Relaxed structures: I-42d ZnSiAs2(100) on Pnma BaI2(100)

2 cells of ZnSiAs2(100) on 2 of BaI2(100), with [001] along [010]; the film is strained by −3.0% and −4.4% in the plane and +3.4% along its normal. The learned potential PET-MAD placed the film on the substrate, for up to three pairs of terminations. DFT then relaxed up to 6 Å on each side of the interface, with the rest of the substrate held and the rest of the film rigid, and the same atoms of each slab alone.

The interface (64 As, 20 Ba, 40 I, 32 Si and 32 Zn atoms), relaxed in r2SCAN+rVV10:
188
Lattice="10.5702 0 0 0 10.6961 0 0 0 60.48" pbc="T T F"
I 1.314 3.275 7.424
I 6.599 3.275 7.424
I 1.319 9.797 7.712
I 6.604 9.797 7.712
Ba 3.964 1.342 8.903
Ba 9.249 1.342 8.903
Ba 1.319 6.674 9.255
Ba 6.604 6.674 9.255
I 3.966 4.678 10.072
I 9.251 4.678 10.072
I 3.97 8.885 10.952
I 9.255 8.885 10.952
I 1.318 1.715 11.521
I 6.604 1.715 11.521
I 1.321 6.096 12.624
I 6.606 6.096 12.624
Ba 3.964 4.068 13.589
Ba 9.249 4.068 13.589
Ba 1.321 9.416 13.557
Ba 6.606 9.416 13.557
I 3.964 0.748 14.522
I 9.249 0.748 14.522
I 3.964 7.145 15.559
I 9.249 7.145 15.559
I 1.321 3.551 16.035
I 6.606 3.551 16.035
I 1.321 9.948 17.072
I 6.606 9.948 17.072
Ba 3.964 1.28 18.037
Ba 9.249 1.28 18.037
Ba 1.321 6.629 18.005
Ba 6.606 6.629 18.005
I 3.964 4.6 18.969
I 9.249 4.6 18.969
I 3.964 8.899 20.006
I 9.249 8.899 20.006
I 1.321 1.797 20.482
I 6.606 1.797 20.482
I 1.321 6.096 21.519
I 6.606 6.096 21.519
Ba 3.964 4.068 22.484
Ba 9.249 4.068 22.484
Ba 1.321 9.416 22.452
Ba 6.606 9.416 22.452
I 3.964 0.748 23.417
I 9.249 0.748 23.417
I 9.328 7.14 24.339
I 3.918 7.101 24.409
I 6.575 3.523 24.856
I 1.269 3.532 25.15
I 6.45 9.92 25.857
I 1.589 10.011 26.163
Ba 6.679 6.543 26.63
Ba 4.088 1.662 26.908
Ba 1.321 6.614 26.897
Ba 9.236 0.874 27.207
I 4.168 4.888 28.208
I 9.117 8.295 28.262
I 8.196 3.989 28.58
I 6.041 0.173 29.485
As 2.398 2.172 29.821
As 2.485 7.642 29.9
As 0.63 0.425 30.077
As 0.726 5.803 30.09
Zn 4.308 1.357 31.224
Zn 7.952 3.291 31.298
Si 1.728 3.91 31.347
Si 1.668 9.293 31.407
Si 9.658 1.59 31.543
Zn 4.148 6.872 31.459
Zn 7.995 8.634 31.493
Si 9.676 6.905 31.56
As 5.92 2.556 32.646
As 3.282 5.051 32.684
As 8.546 5.211 32.722
As 5.935 7.912 32.695
As 3.25 10.472 32.681
As 8.591 10.604 32.765
As 0.578 2.677 32.934
As 0.569 7.996 32.981
Si 7.142 1.148 34.099
Si 4.618 3.826 34.14
Si 7.153 6.463 34.116
Si 4.578 9.215 34.135
Zn 1.976 1.183 34.171
Zn 2.002 6.493 34.17
Zn 9.774 3.965 34.362
Zn 9.78 9.306 34.394
As 5.855 5.191 35.533
As 5.86 10.552 35.523
As 8.447 2.432 35.622
As 3.273 2.587 35.624
As 8.436 7.771 35.629
As 3.273 7.937 35.619
As 0.629 5.257 35.745
As 0.635 10.613 35.751
Zn 4.575 1.208 37.071
Si 9.833 1.202 37.079
Si 1.925 3.881 37.079
Zn 7.182 3.872 37.071
Zn 4.575 6.556 37.071
Si 9.833 6.55 37.079
Si 1.925 9.229 37.079
Zn 7.182 9.22 37.071
As 0.595 2.541 38.434
As 0.595 7.889 38.434
As 3.247 5.168 38.519
As 8.511 5.263 38.519
As 3.247 10.517 38.519
As 8.511 10.61 38.519
As 5.879 2.541 38.61
As 5.879 7.889 38.61
Zn 1.897 1.198 39.962
Si 7.21 1.206 39.97
Si 4.548 3.876 39.97
Zn 9.86 3.882 39.962
Zn 1.897 6.546 39.962
Si 7.21 6.554 39.97
Si 4.548 9.224 39.97
Zn 9.86 9.23 39.962
As 5.88 5.215 41.325
As 5.88 10.563 41.325
As 8.533 2.494 41.41
As 3.226 2.588 41.41
As 8.533 7.843 41.41
As 3.226 7.936 41.41
As 0.593 5.215 41.501
As 0.593 10.563 41.501
Zn 4.575 1.208 42.853
Si 9.833 1.202 42.861
Si 1.925 3.881 42.861
Zn 7.182 3.872 42.853
Zn 4.575 6.556 42.853
Si 9.833 6.55 42.861
Si 1.925 9.229 42.861
Zn 7.182 9.22 42.853
As 0.595 2.541 44.216
As 0.595 7.889 44.216
As 3.247 5.168 44.301
As 8.511 5.263 44.301
As 3.247 10.517 44.301
As 8.511 10.61 44.301
As 5.879 2.541 44.392
As 5.879 7.889 44.392
Zn 1.897 1.198 45.744
Zn 9.86 3.882 45.744
Zn 1.897 6.546 45.744
Zn 9.86 9.23 45.744
Si 7.21 1.206 45.752
Si 4.548 3.876 45.752
Si 7.21 6.554 45.752
Si 4.548 9.224 45.752
As 5.88 5.215 47.107
As 5.88 10.563 47.107
As 8.533 2.494 47.192
As 3.226 2.588 47.192
As 8.533 7.843 47.192
As 3.226 7.936 47.192
As 0.593 5.215 47.283
As 0.593 10.563 47.283
Zn 4.511 1.121 48.563
Zn 7.253 3.934 48.649
Zn 4.511 6.469 48.563
Zn 7.253 9.282 48.649
Si 9.879 1.223 48.652
Si 1.904 3.912 48.68
Si 9.879 6.571 48.652
Si 1.904 9.26 48.68
As 5.896 2.421 49.935
As 5.896 7.769 49.935
As 8.553 0.021 50.134
As 0.638 2.527 50.103
As 3.296 5.111 50.144
As 8.553 5.369 50.134
As 0.638 7.875 50.103
As 3.296 10.459 50.144
Zn 2.74 1.829 51.263
Zn 2.74 7.177 51.263
Si 4.485 3.504 51.405
Zn 9.381 3.535 51.374
Si 4.485 8.852 51.405
Zn 9.381 8.883 51.374
Si 7.02 1.155 51.534
Si 7.02 6.503 51.534
As 6.019 4.663 52.903
As 6.019 10.011 52.903
As 7.815 2.836 53.064
As 7.815 8.184 53.064

The strained slab of I-42d ZnSiAs2(100) alone (64 As, 32 Si and 32 Zn atoms), relaxed in r2SCAN+rVV10:
128
Lattice="10.5702 0 0 0 10.6961 0 0 0 38.4" pbc="T T F"
As 2.489 2.231 7.564
As 2.491 7.579 7.562
As 0.727 0.411 7.742
As 0.728 5.761 7.743
Si 1.723 3.915 9.112
Si 1.722 9.262 9.112
Zn 4.069 1.567 9.246
Si 9.741 1.554 9.227
Zn 4.069 6.915 9.246
Si 9.74 6.903 9.227
Zn 8.02 3.234 9.354
Zn 8.02 8.582 9.354
As 5.915 2.542 10.492
As 3.263 5.061 10.476
As 8.572 5.287 10.486
As 5.915 7.89 10.492
As 3.263 10.409 10.475
As 8.572 10.635 10.486
As 0.573 2.661 10.697
As 0.573 8.009 10.697
Si 7.152 1.124 11.911
Zn 1.966 1.162 11.939
Si 4.592 3.852 11.947
Zn 1.966 6.51 11.94
Si 7.152 6.472 11.911
Si 4.592 9.2 11.946
Zn 9.777 3.962 12.115
Zn 9.777 9.31 12.114
As 5.862 5.193 13.328
As 5.862 10.541 13.328
As 8.449 2.438 13.403
As 3.259 2.577 13.405
As 8.449 7.786 13.403
As 3.26 7.926 13.405
As 0.619 5.252 13.524
As 0.619 10.6 13.524
Zn 4.568 1.203 14.854
Si 9.826 1.197 14.862
Si 1.918 3.875 14.862
Zn 7.175 3.866 14.855
Si 9.826 6.545 14.862
Zn 4.568 6.551 14.854
Si 1.918 9.223 14.862
Zn 7.175 9.214 14.855
As 0.588 2.535 16.217
As 0.588 7.883 16.217
As 3.24 5.163 16.303
As 8.504 5.257 16.302
As 3.24 10.511 16.303
As 8.504 10.605 16.302
As 5.872 2.535 16.393
As 5.872 7.883 16.393
Zn 1.889 1.192 17.746
Zn 9.853 3.877 17.745
Zn 1.889 6.54 17.746
Zn 9.853 9.225 17.745
Si 7.203 1.201 17.753
Si 4.541 3.871 17.753
Si 7.203 6.549 17.753
Si 4.541 9.219 17.753
As 5.873 5.209 19.108
As 5.873 10.557 19.108
As 8.525 2.489 19.194
As 3.219 2.583 19.193
As 8.525 7.837 19.194
As 3.219 7.931 19.193
As 0.586 5.209 19.284
As 0.586 10.557 19.284
Zn 4.568 1.203 20.636
Si 9.826 1.197 20.644
Si 1.918 3.875 20.644
Zn 7.175 3.866 20.637
Si 9.826 6.545 20.644
Zn 4.568 6.551 20.636
Si 1.918 9.223 20.644
Zn 7.175 9.214 20.637
As 0.588 2.535 21.999
As 0.588 7.883 21.999
As 3.24 5.163 22.085
As 8.504 5.257 22.084
As 3.24 10.511 22.085
As 8.504 10.605 22.084
As 5.872 2.535 22.175
As 5.872 7.883 22.175
Zn 1.889 1.192 23.528
Si 7.203 1.201 23.535
Si 4.541 3.871 23.535
Zn 9.853 3.877 23.527
Zn 1.889 6.54 23.528
Si 7.203 6.549 23.535
Si 4.541 9.219 23.535
Zn 9.853 9.225 23.527
As 5.873 5.209 24.89
As 5.873 10.557 24.89
As 8.525 2.489 24.976
As 3.219 2.583 24.975
As 8.525 7.837 24.976
As 3.219 7.931 24.975
As 0.586 5.209 25.066
As 0.586 10.557 25.066
Zn 4.504 1.116 26.346
Zn 4.504 6.464 26.346
Si 9.871 1.217 26.435
Zn 7.246 3.929 26.432
Si 9.871 6.565 26.435
Zn 7.246 9.277 26.432
Si 1.896 3.907 26.463
Si 1.896 9.255 26.463
As 5.889 2.415 27.719
As 5.889 7.763 27.719
As 8.546 0.016 27.917
As 0.63 2.522 27.886
As 3.289 5.105 27.928
As 8.546 5.364 27.917
As 0.63 7.87 27.886
As 3.289 10.453 27.928
Zn 2.733 1.824 29.046
Zn 2.733 7.172 29.046
Si 4.478 3.499 29.188
Zn 9.374 3.529 29.157
Si 4.478 8.847 29.188
Zn 9.374 8.878 29.157
Si 7.013 1.149 29.317
Si 7.013 6.497 29.317
As 6.012 4.658 30.686
As 6.012 10.006 30.686
As 7.807 2.831 30.847
As 7.807 8.179 30.847

The interface (64 As, 20 Ba, 40 I, 32 Si and 32 Zn atoms), relaxed in r2SCAN+rVV10:
188
Lattice="10.5702 0 0 0 10.6961 0 0 0 60.48" pbc="T T F"
I 3.967 7.319 7.116
I 9.253 7.319 7.116
I 1.327 10.52 8.018
I 6.612 10.52 8.018
Ba 1.323 7.028 9.195
Ba 6.608 7.028 9.195
Ba 3.968 1.18 9.626
Ba 9.253 1.18 9.626
I 3.965 4.558 10.069
I 9.25 4.558 10.069
I 3.965 8.873 11.303
I 9.25 8.873 11.303
I 1.325 1.843 11.911
I 6.61 1.843 11.911
I 1.321 6.096 12.792
I 6.606 6.096 12.792
Ba 1.321 9.416 13.725
Ba 6.606 9.416 13.725
Ba 3.964 4.068 13.757
Ba 9.249 4.068 13.757
I 3.964 0.748 14.69
I 9.249 0.748 14.69
I 3.964 7.145 15.727
I 9.249 7.145 15.727
I 1.321 3.551 16.203
I 6.606 3.551 16.203
I 1.321 9.948 17.24
I 6.606 9.948 17.24
Ba 3.964 1.28 18.205
Ba 9.249 1.28 18.205
Ba 1.321 6.629 18.173
Ba 6.606 6.629 18.173
I 3.964 4.6 19.138
I 9.249 4.6 19.138
I 3.964 8.899 20.175
I 9.249 8.899 20.175
I 1.321 1.797 20.651
I 6.606 1.797 20.651
I 1.321 6.096 21.688
I 6.606 6.096 21.688
Ba 1.321 9.416 22.621
Ba 6.606 9.416 22.621
Ba 3.964 4.068 22.653
Ba 9.249 4.068 22.653
I 3.964 0.748 23.586
I 9.249 0.748 23.586
I 9.299 7.496 24.339
I 6.552 3.324 24.648
I 4.042 7.41 24.594
I 3.039 4.009 26.267
I 9.761 4.36 26.305
I 1.385 10.085 26.31
Ba 4.384 0.939 26.906
Ba 6.508 5.878 26.938
I 6.931 9.406 26.874
Ba 1.26 6.859 27.261
Ba 9.286 1.204 27.373
I 6.56 2.8 28.562
I 4.046 6.705 29.343
I 3.218 0.789 30.038
As 10.387 3.45 30.113
As 10.483 8.767 30.144
As 8.583 5.267 30.333
As 8.696 10.564 30.354
Zn 5.205 7.701 31.622
Zn 1.685 9.717 31.583
Si 9.66 1.758 31.706
Zn 5.212 2.339 31.744
Zn 1.479 4.131 31.746
Si 9.645 7.094 31.661
Si 6.989 9.405 31.727
Si 6.954 4.092 31.817
As 5.97 0.409 33.02
As 0.601 0.574 33.047
As 3.265 3.151 33.049
As 5.902 5.806 33.034
As 0.634 5.962 32.99
As 3.281 8.521 32.998
As 8.469 3.045 33.224
As 8.465 8.374 33.187
Si 4.503 4.586 34.446
Si 1.955 7.215 34.447
Si 4.536 9.906 34.42
Si 1.94 1.827 34.48
Zn 9.898 4.522 34.462
Zn 9.85 9.845 34.475
Zn 7.142 1.724 34.66
Zn 7.137 7.076 34.651
As 3.236 0.487 35.844
As 0.616 3.109 35.932
As 5.802 3.259 35.928
As 3.203 5.866 35.851
As 0.611 8.462 35.923
As 5.815 8.601 35.933
As 8.555 5.785 36.047
As 8.549 0.438 36.06
Zn 4.536 1.823 37.379
Si 9.85 1.814 37.387
Zn 1.929 4.487 37.379
Si 7.188 4.492 37.387
Zn 4.536 7.171 37.379
Si 9.85 7.162 37.387
Zn 1.929 9.835 37.379
Si 7.188 9.841 37.387
As 8.519 3.154 38.742
As 8.519 8.502 38.742
As 5.865 0.432 38.827
As 0.602 0.526 38.827
As 5.865 5.78 38.827
As 0.602 5.875 38.827
As 3.233 3.154 38.918
As 3.233 8.502 38.918
Si 1.903 1.819 40.278
Zn 7.214 1.813 40.27
Si 4.564 4.488 40.278
Zn 9.821 4.497 40.27
Si 1.903 7.166 40.278
Zn 7.214 7.161 40.27
Si 4.564 9.836 40.278
Zn 9.821 9.845 40.27
As 3.234 0.48 41.633
As 3.234 5.828 41.633
As 0.58 3.107 41.718
As 5.887 3.2 41.718
As 0.58 8.454 41.718
As 5.887 8.549 41.718
As 8.518 0.48 41.809
As 8.518 5.828 41.809
Zn 4.536 1.823 43.161
Si 9.85 1.814 43.169
Zn 1.929 4.487 43.161
Si 7.188 4.492 43.169
Zn 4.536 7.171 43.161
Si 9.85 7.162 43.169
Zn 1.929 9.835 43.161
Si 7.188 9.841 43.169
As 8.519 3.154 44.524
As 8.519 8.502 44.524
As 5.865 0.432 44.609
As 0.602 0.526 44.609
As 5.865 5.78 44.609
As 0.602 5.875 44.609
As 3.233 3.154 44.7
As 3.233 8.502 44.7
Si 1.903 1.819 46.06
Zn 7.214 1.813 46.052
Si 4.564 4.488 46.06
Zn 9.821 4.497 46.052
Si 1.903 7.166 46.06
Zn 7.214 7.161 46.052
Si 4.564 9.836 46.06
Zn 9.821 9.845 46.052
As 3.234 0.48 47.415
As 3.234 5.828 47.415
As 0.58 3.107 47.5
As 5.887 3.2 47.5
As 0.58 8.454 47.5
As 5.887 8.549 47.5
As 8.518 0.48 47.591
As 8.518 5.828 47.591
Zn 1.865 4.574 48.87
Zn 1.865 9.922 48.87
Zn 4.608 1.761 48.957
Si 9.828 1.783 48.988
Si 7.233 4.472 48.96
Zn 4.608 7.109 48.957
Si 9.828 7.131 48.988
Si 7.233 9.82 48.96
As 3.25 3.274 50.243
As 3.25 8.622 50.243
As 5.907 0.325 50.441
As 8.562 3.168 50.411
As 5.907 5.674 50.441
As 8.562 8.516 50.411
As 0.65 0.584 50.452
As 0.65 5.932 50.452
Zn 0.094 3.866 51.571
Zn 0.094 9.214 51.571
Si 1.839 2.191 51.713
Zn 6.735 2.16 51.682
Si 1.839 7.539 51.713
Zn 6.735 7.508 51.682
Si 4.375 4.54 51.842
Si 4.375 9.888 51.842
As 3.374 1.031 53.211
As 3.374 6.379 53.211
As 5.169 2.859 53.372
As 5.169 8.207 53.372
